Relaxed structures: P63/mmc Hf3Al3C5(0001) on Fm-3m CaS(100)

9 cells of Hf3Al3C5(0001) on 5 of CaS(100), with [1-100] along [001]; the film is strained by −0.9% and −4.7% in the plane and +1.7% along its normal. The learned potential PET-MAD placed the film on the substrate, for up to three pairs of terminations. DFT then relaxed up to 6 Å on each side of the interface, with the rest of the substrate held and the rest of the film rigid, and the same atoms of each slab alone.

The interface (27 Al, 45 C, 35 Ca, 27 Hf and 35 S atoms), relaxed in r2SCAN+rVV10:
169
Lattice="4.0193 4.0193 0 -12.0579 8.0386 0 0 0 46.08" pbc="T T F"
S -2.006 2.008 7.032
S -6.026 6.027 7.032
S -2.006 6.027 7.032
S -10.045 10.046 7.032
S -6.026 10.046 7.032
Ca -4.016 4.017 7.114
Ca 0.003 4.017 7.114
Ca -12.054 8.036 7.114
Ca -8.035 8.036 7.114
Ca -4.016 8.036 7.114
S 0 -0.001 9.907
Ca -2.007 2.009 9.872
S -4.019 4.019 9.907
S 0 4.019 9.907
Ca -6.027 6.028 9.872
Ca -2.007 6.028 9.872
S -8.038 8.038 9.907
S -4.019 8.038 9.907
Ca -10.046 10.047 9.872
Ca -6.027 10.048 9.872
Ca 0 0 12.73
S -2.01 2.01 12.73
S 2.01 2.01 12.73
Ca -4.019 4.019 12.73
Ca 0 4.019 12.73
S -6.029 6.029 12.73
S -2.01 6.029 12.73
Ca -8.039 8.039 12.73
Ca -4.019 8.039 12.73
S -6.029 10.048 12.73
S 0 0 15.572
Ca -2.01 2.01 15.572
Ca 2.01 2.01 15.572
S -4.019 4.019 15.572
S 0 4.019 15.572
Ca -6.029 6.029 15.572
Ca -2.01 6.029 15.572
S -8.039 8.039 15.572
S -4.019 8.039 15.572
Ca -6.029 10.048 15.572
Ca 0 0 18.414
S -2.01 2.01 18.414
S 2.01 2.01 18.414
Ca -4.019 4.019 18.414
Ca 0 4.019 18.414
S -6.029 6.029 18.414
S -2.01 6.029 18.414
Ca -8.039 8.039 18.414
Ca -4.019 8.039 18.414
S -6.029 10.048 18.414
Ca 2.011 2.026 21.248
S -4.012 4.004 21.246
S -0.015 4.027 21.249
Ca -6.013 6.033 21.246
S -8.043 8.036 21.215
Ca -6.029 10.046 21.247
Ca -1.995 1.991 21.268
Ca -2.028 6.044 21.267
S -12.043 8.043 21.259
S -4.013 8.053 21.256
Ca -3.983 4.022 23.996
Ca 0 4.057 24
Ca -11.972 8.065 24.04
Ca -8.015 8.062 23.95
Ca -3.987 8.124 24.038
S -6.031 10.032 24.104
S -1.924 1.906 24.227
S -2.113 6.115 24.217
S 2.011 2.079 24.285
S -5.961 6.038 24.282
Al -1.533 1.312 26.805
Al 1.704 2.146 26.767
Al -5.919 5.753 26.762
Al -2.738 6.532 26.809
Al -3.706 3.434 26.89
Al -0.617 4.363 26.892
Al -8.194 7.917 26.877
Al -5.112 8.86 26.929
Al -7.253 10.996 26.933
C 0.313 0.804 27.381
C -3.249 8.382 27.366
C 1.234 3.93 27.578
C -4.139 5.283 27.585
C -1.921 3.019 27.721
C -1.03 6.148 27.721
C -9.518 6.59 27.719
C -6.373 7.492 27.656
C -8.618 9.733 27.668
Hf -0.152 2.593 29.148
Hf -5.474 3.898 29.146
Hf 2.973 3.455 29.161
Hf -2.375 4.803 29.153
Hf 0.755 5.693 29.152
Hf -7.729 6.157 29.154
Hf -4.613 7.022 29.161
Hf -9.952 8.38 29.153
Hf -6.848 9.261 29.18
C -1.457 1.236 30.422
C 1.659 2.141 30.412
C -3.724 3.475 30.421
C -0.574 4.346 30.421
C -5.928 5.71 30.408
C -2.815 6.612 30.421
C -8.182 7.925 30.413
C -5.028 8.822 30.421
C -7.287 11.078 30.421
Hf 0.32 0.8 31.785
Hf -1.918 3.02 31.807
Hf 1.211 3.926 31.799
Hf -4.143 5.261 31.8
Hf -1.029 6.153 31.806
Hf -9.513 6.596 31.808
Hf -6.378 7.49 31.812
Hf -3.251 8.389 31.785
Hf -8.618 9.73 31.812
C -0.127 2.583 33.151
C 2.999 3.476 33.151
C -5.486 3.923 33.151
C -2.36 4.816 33.151
C 0.766 5.709 33.151
C -7.719 6.156 33.151
C -4.593 7.049 33.151
C -9.952 8.389 33.151
C -6.825 9.282 33.151
Hf -1.455 1.256 34.466
Hf 1.671 2.149 34.466
Hf -3.688 3.489 34.466
Hf -0.562 4.382 34.466
Hf -5.921 5.722 34.466
Hf -2.795 6.615 34.466
Hf -8.154 7.955 34.466
Hf -5.028 8.848 34.466
Hf -7.261 11.081 34.466
C 0.324 0.804 35.867
C -1.909 3.037 35.867
C 1.217 3.93 35.867
C -4.142 5.27 35.867
C -1.016 6.163 35.867
C -9.501 6.61 35.867
C -6.375 7.503 35.867
C -3.249 8.396 35.867
C -8.608 9.736 35.867
Al -0.118 2.595 36.795
Al 3.008 3.489 36.795
Al -5.477 3.935 36.795
Al -2.351 4.828 36.795
Al 0.775 5.722 36.795
Al -7.71 6.168 36.795
Al -4.584 7.061 36.795
Al -9.943 8.401 36.795
Al -6.817 9.294 36.795
C -0.118 2.599 38.751
C 3.008 3.492 38.751
C -5.477 3.939 38.751
C -2.351 4.832 38.751
C 0.775 5.725 38.751
C -7.71 6.172 38.751
C -4.584 7.065 38.751
C -9.943 8.405 38.751
C -6.817 9.298 38.751
Al 0.305 0.79 39.024
Al -1.928 3.023 39.024
Al 1.198 3.916 39.024
Al -4.161 5.256 39.024
Al -1.035 6.149 39.024
Al -9.52 6.595 39.024
Al -6.394 7.489 39.024
Al -3.268 8.382 39.024
Al -8.627 9.722 39.024

The strained slab of P63/mmc Hf3Al3C5(0001) alone (27 Al, 45 C and 27 Hf atoms), relaxed in r2SCAN+rVV10:
99
Lattice="4.0193 4.0193 0 -12.0579 8.0386 0 0 0 25.6" pbc="T T F"
Al -1.468 1.243 6.692
Al 1.659 2.136 6.692
Al -3.7 3.476 6.692
Al -0.574 4.369 6.692
Al -5.933 5.709 6.692
Al -2.807 6.602 6.692
Al -8.166 7.942 6.692
Al -5.04 8.835 6.692
Al -7.273 11.068 6.692
C 0.327 0.804 7.445
C -1.906 3.037 7.445
C 1.22 3.931 7.444
C -4.139 5.27 7.445
C -1.013 6.164 7.445
C -9.498 6.61 7.445
C -6.372 7.503 7.444
C -3.246 8.396 7.445
C -8.605 9.736 7.445
Hf -0.137 2.574 8.986
Hf 2.989 3.467 8.986
Hf -5.496 3.913 8.986
Hf -2.37 4.807 8.986
Hf 0.756 5.7 8.986
Hf -7.729 6.146 8.986
Hf -4.603 7.04 8.986
Hf -9.962 8.379 8.986
Hf -6.835 9.273 8.986
C -1.463 1.248 10.254
C 1.663 2.141 10.254
C -3.696 3.481 10.254
C -0.57 4.374 10.254
C -5.929 5.714 10.254
C -2.803 6.607 10.254
C -8.162 7.947 10.254
C -5.036 8.84 10.254
C -7.269 11.073 10.254
Hf 0.326 0.804 11.629
Hf -1.907 3.037 11.629
Hf 1.219 3.93 11.629
Hf -4.14 5.27 11.629
Hf -1.014 6.163 11.629
Hf -9.499 6.609 11.629
Hf -6.373 7.503 11.629
Hf -3.247 8.396 11.629
Hf -8.606 9.735 11.629
C -0.117 2.594 12.981
C 3.009 3.487 12.981
C -5.476 3.933 12.981
C -2.35 4.827 12.981
C 0.776 5.72 12.981
C -7.709 6.166 12.981
C -4.583 7.059 12.981
C -9.942 8.399 12.981
C -6.816 9.292 12.981
Hf -1.446 1.266 14.296
Hf 1.68 2.159 14.296
Hf -3.679 3.499 14.296
Hf -0.553 4.392 14.296
Hf -5.912 5.732 14.296
Hf -2.786 6.625 14.296
Hf -8.145 7.965 14.296
Hf -5.019 8.858 14.296
Hf -7.251 11.091 14.296
C 0.333 0.814 15.697
C -1.9 3.047 15.697
C 1.226 3.94 15.697
C -4.133 5.28 15.697
C -1.007 6.173 15.697
C -9.492 6.62 15.697
C -6.366 7.513 15.697
C -3.24 8.406 15.697
C -8.599 9.746 15.697
Al -0.109 2.606 16.625
Al 3.017 3.499 16.625
Al -5.468 3.945 16.625
Al -2.342 4.839 16.625
Al 0.784 5.732 16.625
Al -7.701 6.178 16.625
Al -4.575 7.072 16.625
Al -9.934 8.411 16.625
Al -6.808 9.305 16.625
C -0.109 2.609 18.581
C 3.017 3.503 18.581
C -5.468 3.949 18.581
C -2.342 4.842 18.581
C 0.784 5.736 18.581
C -7.701 6.182 18.581
C -4.575 7.075 18.581
C -9.934 8.415 18.581
C -6.808 9.308 18.581
Al 0.314 0.8 18.854
Al -1.919 3.033 18.854
Al 1.207 3.926 18.854
Al -4.152 5.266 18.854
Al -1.026 6.159 18.854
Al -9.511 6.606 18.854
Al -6.385 7.499 18.854
Al -3.259 8.392 18.854
Al -8.618 9.732 18.854

The interface (27 Al, 45 C, 35 Ca, 27 Hf and 35 S atoms), relaxed in r2SCAN+rVV10:
169
Lattice="4.0193 4.0193 0 -12.0579 8.0386 0 0 0 46.08" pbc="T T F"
S -2.006 2.008 7.087
S -6.026 6.027 7.087
S -2.006 6.027 7.087
S -10.045 10.046 7.087
S -6.026 10.046 7.087
Ca -4.016 4.017 7.168
Ca 0.003 4.017 7.168
Ca -12.054 8.036 7.168
Ca -8.035 8.036 7.168
Ca -4.016 8.036 7.168
Ca -2.007 2.009 9.927
Ca -6.027 6.028 9.927
Ca -2.007 6.028 9.927
Ca -10.046 10.047 9.927
Ca -6.027 10.048 9.927
S 0 -0.001 9.962
S -4.019 4.019 9.962
S 0 4.019 9.962
S -8.038 8.038 9.962
S -4.019 8.038 9.962
Ca 0 0 12.784
S -2.01 2.01 12.784
S 2.01 2.01 12.784
Ca -4.019 4.019 12.784
Ca 0 4.019 12.784
S -6.029 6.029 12.784
S -2.01 6.029 12.784
Ca -8.039 8.039 12.784
Ca -4.019 8.039 12.784
S -6.029 10.048 12.784
S 0 0 15.626
Ca -2.01 2.01 15.626
Ca 2.01 2.01 15.626
S -4.019 4.019 15.626
S 0 4.019 15.626
Ca -6.029 6.029 15.626
Ca -2.01 6.029 15.626
S -8.039 8.039 15.626
S -4.019 8.039 15.626
Ca -6.029 10.048 15.626
Ca 0 0 18.468
S -2.01 2.01 18.468
S 2.01 2.01 18.468
Ca -4.019 4.019 18.468
Ca 0 4.019 18.468
S -6.029 6.029 18.468
S -2.01 6.029 18.468
Ca -8.039 8.039 18.468
Ca -4.019 8.039 18.468
S -6.029 10.048 18.468
Ca -2.001 2.012 21.296
Ca 2.009 2.017 21.303
S -4.011 4.022 21.315
S 0.004 4.028 21.301
Ca -6.019 6.04 21.28
Ca -2.008 6.038 21.302
S -12.049 8.038 21.313
S -8.04 8.047 21.322
S -4.009 8.05 21.272
Ca -6.02 10.046 21.308
S -1.974 1.998 24.114
S 1.983 2.048 24.126
Ca 0.046 4.067 24.133
S -6.003 6.061 24.082
S -2.032 6.062 24.102
Ca -3.953 8.097 24.084
S -5.987 10.008 24.127
Ca 0.033 0.051 24.153
Ca -3.989 4.079 24.164
Ca -7.979 8.06 24.173
Al -1.851 1.469 26.618
Al 1.37 2.264 26.634
Al -6.266 5.888 26.582
Al -3.108 6.714 26.832
Al -5.457 9.07 26.751
C -3.602 8.566 26.929
C -0.019 0.987 27.023
C 0.88 4.102 26.997
Al -0.959 4.558 27.076
C -6.708 7.684 27.119
Al -7.611 11.21 27.129
Al -4.059 3.627 27.239
C -4.483 5.454 27.156
Al -8.539 8.111 27.228
C -2.237 3.213 27.262
C -1.35 6.354 27.347
C -9.826 6.794 27.339
C -8.948 9.929 27.285
Al -3.585 8.588 29.022
Al -0.025 1.035 29.068
Al 0.923 4.101 29.056
Al -4.5 5.497 29.133
Al -6.66 7.667 29.113
Al -2.223 3.187 29.194
Al -1.385 6.332 29.24
Al -9.842 6.756 29.235
Al -8.978 9.935 29.207
C -1.797 1.41 30.035
C 1.303 2.331 30.039
C -4.034 3.675 30.048
C -6.281 5.886 30.02
C -8.484 8.126 30.047
C -5.356 8.998 30.049
C -0.887 4.54 30.053
C -3.164 6.809 30.052
C -7.62 11.277 30.051
Hf -0.449 2.776 31.463
Hf 2.67 3.676 31.463
Hf -5.822 4.122 31.458
Hf -2.696 5.005 31.471
Hf 0.439 5.893 31.463
Hf -8.04 6.343 31.458
Hf -4.918 7.246 31.463
Hf -10.289 8.582 31.465
Hf -7.157 9.466 31.469
C -0.02 0.979 32.77
C -2.252 3.212 32.77
C 0.874 4.105 32.77
C -4.485 5.445 32.77
C -1.359 6.338 32.77
C -9.845 6.785 32.77
C -6.718 7.678 32.77
C -3.592 8.571 32.77
C -8.951 9.911 32.77
Hf -1.81 1.421 34.149
Hf 1.316 2.314 34.149
Hf -4.043 3.654 34.149
Hf -0.917 4.547 34.149
Hf -6.276 5.887 34.149
Hf -3.15 6.78 34.149
Hf -8.509 8.12 34.149
Hf -5.383 9.013 34.149
Hf -7.616 11.246 34.149
C -0.477 2.754 35.525
C 2.649 3.647 35.525
C -5.836 4.094 35.525
C -2.71 4.987 35.525
C 0.416 5.88 35.525
C -8.069 6.327 35.525
C -4.943 7.22 35.525
C -10.302 8.56 35.525
C -7.176 9.453 35.525
Hf -0.045 0.954 36.769
Hf -2.278 3.187 36.769
Hf 0.848 4.08 36.769
Hf -4.511 5.42 36.769
Hf -1.385 6.313 36.769
Hf -9.87 6.76 36.769
Hf -6.744 7.653 36.769
Hf -3.618 8.546 36.769
Hf -8.977 9.886 36.769
C -1.81 1.419 38.402
C 1.316 2.313 38.402
C -4.043 3.652 38.402
C -0.917 4.546 38.402
C -6.276 5.885 38.402
C -3.15 6.778 38.402
C -8.509 8.118 38.402
C -5.383 9.011 38.402
C -7.616 11.244 38.402
Al -0.484 2.744 39.022
Al 2.642 3.637 39.022
Al -5.843 4.083 39.022
Al -2.717 4.977 39.022
Al 0.409 5.87 39.022
Al -8.076 6.316 39.022
Al -4.95 7.21 39.022
Al -10.309 8.549 39.022
Al -7.183 9.443 39.022

The strained slab of P63/mmc Hf3Al3C5(0001) alone (27 Al, 45 C and 27 Hf atoms), relaxed in r2SCAN+rVV10:
99
Lattice="4.0193 4.0193 0 -12.0579 8.0386 0 0 0 25.6" pbc="T T F"
Al -1.813 1.418 6.759
Al 1.313 2.311 6.759
Al -4.046 3.651 6.759
Al -0.92 4.544 6.759
Al -6.279 5.884 6.759
Al -3.153 6.777 6.759
Al -8.512 8.117 6.759
Al -5.386 9.01 6.759
Al -7.618 11.243 6.759
C 0 0.998 7.017
C -2.232 3.231 7.017
C 0.894 4.124 7.017
C -4.465 5.464 7.017
C -1.339 6.357 7.017
C -9.824 6.803 7.017
C -6.698 7.696 7.017
C -3.572 8.59 7.017
C -8.931 9.93 7.017
Al -0.007 0.989 8.98
Al -2.24 3.222 8.98
Al 0.886 4.115 8.98
Al -4.473 5.455 8.98
Al -1.347 6.348 8.98
Al -9.832 6.795 8.98
Al -6.706 7.688 8.98
Al -3.58 8.581 8.98
Al -8.939 9.921 8.98
C -1.796 1.432 9.888
C 1.33 2.326 9.888
C -4.029 3.665 9.888
C -0.903 4.559 9.888
C -6.262 5.898 9.888
C -3.136 6.792 9.888
C -8.495 8.131 9.888
C -5.369 9.024 9.888
C -7.602 11.257 9.888
Hf -0.45 2.778 11.301
Hf 2.676 3.671 11.3
Hf -5.809 4.118 11.3
Hf -2.683 5.011 11.301
Hf 0.443 5.904 11.3
Hf -8.042 6.351 11.301
Hf -4.916 7.244 11.3
Hf -10.275 8.584 11.301
Hf -7.149 9.477 11.3
C -0.013 0.982 12.61
C -2.246 3.215 12.61
C 0.88 4.108 12.61
C -4.479 5.448 12.61
C -1.353 6.341 12.61
C -9.838 6.787 12.61
C -6.712 7.681 12.61
C -3.586 8.574 12.61
C -8.945 9.914 12.61
Hf -1.804 1.423 13.989
Hf 1.322 2.317 13.989
Hf -4.037 3.656 13.989
Hf -0.911 4.55 13.989
Hf -6.27 5.889 13.989
Hf -3.144 6.782 13.989
Hf -8.503 8.122 13.989
Hf -5.377 9.015 13.989
Hf -7.61 11.248 13.989
C -0.471 2.757 15.365
C 2.655 3.65 15.365
C -5.83 4.096 15.365
C -2.704 4.99 15.365
C 0.422 5.883 15.365
C -8.063 6.329 15.365
C -4.937 7.223 15.365
C -10.296 8.562 15.365
C -7.17 9.456 15.365
Hf -0.039 0.957 16.609
Hf -2.272 3.19 16.609
Hf 0.854 4.083 16.609
Hf -4.505 5.423 16.609
Hf -1.379 6.316 16.609
Hf -9.864 6.763 16.609
Hf -6.738 7.656 16.609
Hf -3.612 8.549 16.609
Hf -8.971 9.889 16.609
C -1.804 1.422 18.242
C 1.322 2.315 18.242
C -4.037 3.655 18.242
C -0.911 4.548 18.242
C -6.27 5.888 18.242
C -3.143 6.781 18.242
C -8.503 8.121 18.242
C -5.377 9.014 18.242
C -7.609 11.247 18.242
Al -0.478 2.746 18.862
Al 2.648 3.64 18.862
Al -5.837 4.086 18.862
Al -2.711 4.979 18.862
Al 0.415 5.872 18.862
Al -8.07 6.319 18.862
Al -4.944 7.212 18.862
Al -10.303 8.552 18.862
Al -7.177 9.445 18.862
